Relaxed structures: RbGeFBr2

In RbGeFBr2, one Ge atom in 6 was replaced by Ga, In or Bi. All runs used one cell of 30 atoms, in which the atoms and the lattice relaxed.

RbGeFBr2 (P21/m), relaxed in HSE06:
{"group": "P2_1/m", "cell": {"a": 5.695, "b": 8.165, "c": 8.205, "beta": 107.0}, "sites": [["Br", "4f", 0.3374, 0.0182, 0.7069], ["F", "2e", 0.2085, 0.25, 0.9871], ["Ge", "2e", 0.4845, 0.25, 0.9215], ["Rb", "2e", 0.1678, 0.25, 0.3174]]}

RbGeFBr2 (P21/m), relaxed in PBEsol:
{"group": "P2_1/m", "cell": {"a": 5.661, "b": 7.936, "c": 7.923, "beta": 109.03}, "sites": [["Br", "4f", 0.3517, 0.0073, 0.7181], ["F", "2e", 0.1945, 0.25, 0.9923], ["Ge", "2e", 0.4929, 0.25, 0.9525], ["Rb", "2e", 0.1666, 0.25, 0.3307]]}

RbGeFBr2 (P21/m), relaxed in r2SCAN:
{"group": "P2_1/m", "cell": {"a": 5.589, "b": 8.106, "c": 8.111, "beta": 108.43}, "sites": [["Br", "4f", 0.3438, 0.017, 0.7065], ["F", "2e", 0.2117, 0.25, 0.9855], ["Ge", "2e", 0.4974, 0.25, 0.9274], ["Rb", "2e", 0.1636, 0.25, 0.315]]}

Ga substituting for Ge in RbGeFBr2 (P21/m), 1 in 6, spin-polarized, relaxed in HSE06:
30
Lattice="5.7428 8.132 -0.006 8.219 -0.0022 -7.819 -3.2716 8.1334 -7.8053" pbc="T T T"
Br 8.011 12.028 -13.295
Rb 10.856 14.216 -13.161
Rb 8.096 10.116 -10.266
Rb 2.323 10.169 -10.238
Br 5.156 4.211 -10.096
Br -0.595 8.031 -10.109
Br 5.169 7.996 -10.114
Br 10.936 7.986 -10.117
Br 5.19 12.296 -10.12
Ga 5.132 14.227 -8.597
Ge 5.472 6.112 -8.423
Ge 11.212 6.086 -8.431
F 9.466 6.095 -7.959
F 3.739 6.12 -7.922
F 3.437 14.206 -7.95
F 7 2.041 -7.675
F 1.245 10.167 -7.674
F 7.02 10.158 -7.69
Ge 5.264 2.043 -7.181
Ge -0.493 10.15 -7.181
Ge 5.283 10.172 -7.193
Br 5.572 3.934 -5.494
Br -0.186 8.234 -5.533
Br 5.582 8.294 -5.49
Br 11.293 8.282 -5.498
Br 5.578 12.088 -5.542
Rb 2.669 6.109 -5.356
Rb 8.411 6.101 -5.394
Rb -0.178 2.079 -2.449
Br 2.696 4.202 -2.308

Ga substituting for Ge in RbGeFBr2 (P21/m), 1 in 6, spin-polarized, relaxed in PBEsol:
30
Lattice="5.7246 7.8853 -0.09 8.3089 0.0003 -7.553 -3.1458 7.8892 -7.3792" pbc="T T T"
Br 8.111 11.742 -12.838
Rb 10.92 13.78 -12.574
Rb 8.256 9.813 -9.99
Rb 2.52 9.884 -9.863
Br 11.091 7.829 -9.7
Br 5.363 3.993 -9.602
Br 5.377 7.851 -9.627
Br 5.388 11.883 -9.565
Br -0.375 7.836 -9.472
Ge 5.581 5.931 -7.864
Ge 11.267 5.904 -7.946
Ga 5.208 13.799 -7.889
F 9.471 5.91 -7.656
F 3.792 5.943 -7.566
F 3.403 13.774 -7.581
F 7.203 9.858 -7.461
F 7.182 1.97 -7.441
F 1.429 9.867 -7.356
Ge 5.408 9.865 -7.178
Ge 5.39 1.979 -7.142
Ge -0.368 9.849 -7.089
Br 11.281 7.949 -5.466
Br 5.572 11.863 -5.494
Br 5.595 3.909 -5.397
Br -0.187 7.842 -5.415
Br 5.608 7.961 -5.389
Rb 2.71 5.93 -5.068
Rb 8.435 5.919 -5.115
Rb -0.082 1.997 -2.427
Br 2.767 3.989 -2.162

Ga substituting for Ge in RbGeFBr2 (P21/m), 1 in 6, spin-polarized, relaxed in r2SCAN:
30
Lattice="5.6447 8.0595 -0.0885 8.188 -0.0001 -7.7731 -3.1083 8.0643 -7.603" pbc="T T T"
Br 8.007 11.933 -13.121
Rb 10.814 14.083 -13.074
Rb 8.119 10.021 -10.153
Br 10.931 7.931 -10.065
Br 5.249 4.161 -9.971
Br 5.263 7.939 -10.002
Rb 2.454 10.097 -10.036
Br 5.301 12.188 -9.973
Br -0.392 7.967 -9.878
Ge 11.186 6.034 -8.368
Ga 5.215 14.103 -8.423
Ge 5.557 6.064 -8.293
F 9.43 6.041 -7.944
F 3.488 14.075 -7.879
F 3.816 6.077 -7.836
F 6.97 2.025 -7.596
F 6.985 10.053 -7.618
F 1.302 10.098 -7.518
Ge 5.224 2.027 -7.151
Ge 5.239 10.072 -7.171
Ge -0.447 10.073 -7.084
Br 5.516 3.918 -5.455
Br 11.14 8.199 -5.536
Br 5.516 12.004 -5.528
Rb 8.324 6.051 -5.404
Br -0.16 8.137 -5.446
Br 5.525 8.21 -5.442
Rb 2.679 6.062 -5.318
Rb -0.107 2.059 -2.372
Br 2.721 4.158 -2.312

In substituting for Ge in RbGeFBr2 (P21/m), 1 in 6, spin-polarized, relaxed in HSE06:
30
Lattice="5.7499 8.1597 -0.0123 8.2345 0.0015 -7.813 -3.2703 8.1646 -7.7982" pbc="T T T"
Br 7.994 12.02 -13.311
Rb 10.77 14.247 -13.098
Rb 8.097 10.113 -10.324
Rb 2.345 10.259 -10.279
Br 5.163 4.211 -10.068
Br 5.175 8.009 -10.085
Br 10.942 8.027 -10.088
Br -0.555 8.156 -10.092
Br 5.254 12.259 -10.113
Ge 5.488 6.118 -8.395
Ge 11.211 6.132 -8.379
In 5.277 14.284 -8.348
F 3.758 6.132 -7.885
F 9.466 6.146 -7.905
F 3.321 14.244 -7.821
F 7.008 2.056 -7.696
F 1.257 10.24 -7.72
F 7.051 10.151 -7.742
Ge -0.489 10.203 -7.281
Ge 5.31 10.187 -7.279
Ge 5.273 2.063 -7.203
Br -0.187 8.184 -5.691
Br 5.605 12.191 -5.683
Br 5.595 3.968 -5.52
Br 11.301 8.335 -5.514
Br 5.594 8.363 -5.506
Rb 2.749 6.136 -5.289
Rb 8.436 6.14 -5.305
Rb -0.169 2.08 -2.468
Br 2.672 4.236 -2.266

In substituting for Ge in RbGeFBr2 (P21/m), 1 in 6, spin-polarized, relaxed in PBEsol:
30
Lattice="5.7076 7.9383 -0.0707 8.26 -0.0008 -7.5782 -3.16 7.9408 -7.4393" pbc="T T T"
Br 8.065 11.819 -12.942
Rb 10.843 13.882 -12.573
Rb 8.197 9.871 -10.069
Rb 2.462 9.962 -9.973
Br 11.028 7.884 -9.706
Br 5.345 11.852 -9.71
Br 5.286 4.023 -9.629
Br 5.299 7.893 -9.613
Br -0.416 7.994 -9.635
Ge 5.51 5.946 -7.865
Ge 11.228 5.965 -7.925
In 5.282 13.889 -7.86
F 3.722 5.955 -7.552
F 9.431 5.978 -7.63
F 7.138 1.999 -7.498
F 7.166 9.898 -7.529
F 3.263 13.859 -7.539
F 1.418 9.934 -7.443
Ge 5.372 9.9 -7.256
Ge 5.349 1.99 -7.187
Ge -0.376 9.944 -7.179
Br 11.249 8.014 -5.488
Br 5.566 11.918 -5.515
Br 5.559 3.929 -5.435
Br -0.175 7.915 -5.446
Br 5.565 8.014 -5.446
Rb 8.396 5.962 -5.1
Rb 2.72 5.958 -5.008
Rb -0.113 2.003 -2.472
Br 2.736 4.021 -2.102

In substituting for Ge in RbGeFBr2 (P21/m), 1 in 6, spin-polarized, relaxed in r2SCAN:
30
Lattice="5.6424 8.0964 -0.076 8.1702 -0.0006 -7.7743 -3.1227 8.1013 -7.6288" pbc="T T T"
Br 7.965 11.949 -13.175
Rb 10.719 14.139 -13.02
Rb 8.082 10.036 -10.221
Rb 2.43 10.178 -10.106
Br 5.205 4.171 -9.965
Br 5.22 7.959 -9.976
Br 10.898 7.971 -10.041
Br 5.303 12.163 -10.02
Br -0.407 8.092 -9.934
Ge 5.529 6.07 -8.275
Ge 11.151 6.08 -8.319
In 5.343 14.172 -8.226
F 9.396 6.097 -7.894
F 3.791 6.084 -7.803
F 3.366 14.127 -7.776
F 6.981 10.081 -7.675
F 6.949 2.038 -7.633
F 1.295 10.152 -7.579
Ge 5.233 10.106 -7.254
Ge 5.207 2.039 -7.178
Ge -0.458 10.13 -7.182
Br -0.165 8.118 -5.561
Br 5.523 12.103 -5.627
Br 5.52 3.939 -5.483
Br 5.519 8.28 -5.48
Br 11.129 8.255 -5.542
Rb 8.319 6.089 -5.329
Rb 2.739 6.088 -5.239
Rb -0.121 2.062 -2.411
Br 2.686 4.189 -2.26

Bi substituting for Ge in RbGeFBr2 (P21/m), 1 in 6, spin-polarized, relaxed in HSE06:
30
Lattice="5.4719 8.2342 -0.0957 7.8584 0.0683 -7.8865 -3.3897 8.5059 -8.2198" pbc="T T T"
Br 7.382 12.368 -13.876
Rb 10.17 14.494 -13.611
Rb 1.99 10.736 -10.893
Rb 7.433 10.293 -10.718
Br 4.962 12.749 -10.634
Br 4.537 4.403 -10.358
Br 4.517 8.177 -10.424
Br 10.239 8.165 -10.245
Ge 4.764 6.312 -8.689
Bi -0.001 6.377 -8.576
Ge 10.659 6.338 -8.476
F 1.068 10.693 -8.293
F 2.996 6.301 -8.201
F 3.457 14.53 -8.196
F 6.503 10.474 -8.041
F 6.645 2.311 -7.935
F 8.956 6.368 -7.894
Ge -0.665 10.525 -7.855
Ge 4.791 10.484 -7.469
Ge 4.966 2.201 -7.298
Br -0.106 8.411 -6.254
Br 5.082 8.481 -5.925
Br 5.536 0.337 -5.661
Br 5.306 4.145 -5.651
Br 5.155 12.208 -5.606
Rb 2.484 6.119 -5.272
Rb 8.058 6.432 -5.267
Rb 5.16 10.295 -2.742
Br 2.554 0.334 -2.471
Br 2.427 4.327 -2.182

Bi substituting for Ge in RbGeFBr2 (P21/m), 1 in 6, spin-polarized, relaxed in PBEsol:
30
Lattice="5.4096 8.1443 -0.0922 7.8185 0.0366 -7.5652 -3.2347 8.3413 -7.7191" pbc="T T T"
Br 7.393 12.481 -13.233
Rb 10.273 14.298 -12.894
Rb 7.537 10.096 -10.383
Rb 2.172 10.555 -10.402
Br 5.054 12.328 -9.871
Br 4.658 4.201 -9.753
Br 4.63 8.053 -9.834
Br 10.235 8.094 -9.644
Ge 4.838 6.16 -8.036
Bi 0.204 6.295 -8.021
F 1.225 10.657 -7.872
Ge 10.517 6.195 -7.772
F 3.551 14.417 -7.785
F 3.018 6.151 -7.663
F 6.653 10.126 -7.743
F 6.691 2.18 -7.632
Ge -0.564 10.5 -7.606
F 8.74 6.262 -7.423
Ge 4.878 10.197 -7.366
Ge 4.928 2.095 -7.223
Br 0.032 8.317 -5.887
Br 5.036 8.21 -5.664
Br 10.76 8.349 -5.565
Br 5.186 4.123 -5.537
Br 5.151 12.005 -5.523
Rb 2.448 6.016 -4.844
Rb 7.903 6.279 -4.843
Rb 5.058 10.171 -2.746
Br 2.56 0.485 -2.219
Br 2.373 4.196 -1.946

Bi substituting for Ge in RbGeFBr2 (P21/m), 1 in 6, spin-polarized, relaxed in r2SCAN:
30
Lattice="5.2928 8.1818 -0.1207 7.7197 0.0139 -7.8199 -3.2751 8.4764 -8.0373" pbc="T T T"
Br 7.2 12.303 -13.684
Rb 9.964 14.429 -13.465
Rb 2.001 10.677 -10.683
Rb 7.294 10.193 -10.626
Br 4.907 12.672 -10.459
Br 4.533 4.341 -10.201
Br 4.437 8.101 -10.24
Br 10.032 8.048 -10.119
Ge 4.801 6.238 -8.512
Ge 10.473 6.219 -8.352
Bi 0.145 6.378 -8.399
F 1.032 10.64 -8.12
F 3.399 14.522 -8.11
F 3.039 6.197 -8.004
F 6.331 10.405 -7.982
F 6.508 2.245 -7.866
F 8.758 6.246 -7.813
Ge -0.705 10.471 -7.703
Ge 4.608 10.401 -7.454
Ge 4.822 2.131 -7.258
Br -0.073 8.402 -6.053
Br 4.922 8.421 -5.872
Br 5.417 0.285 -5.596
Br 5.179 4.081 -5.611
Br 4.938 12.138 -5.594
Rb 2.426 6.049 -5.155
Rb 7.844 6.355 -5.227
Rb 4.956 10.26 -2.753
Br 2.474 0.312 -2.457
Br 2.381 4.263 -2.142
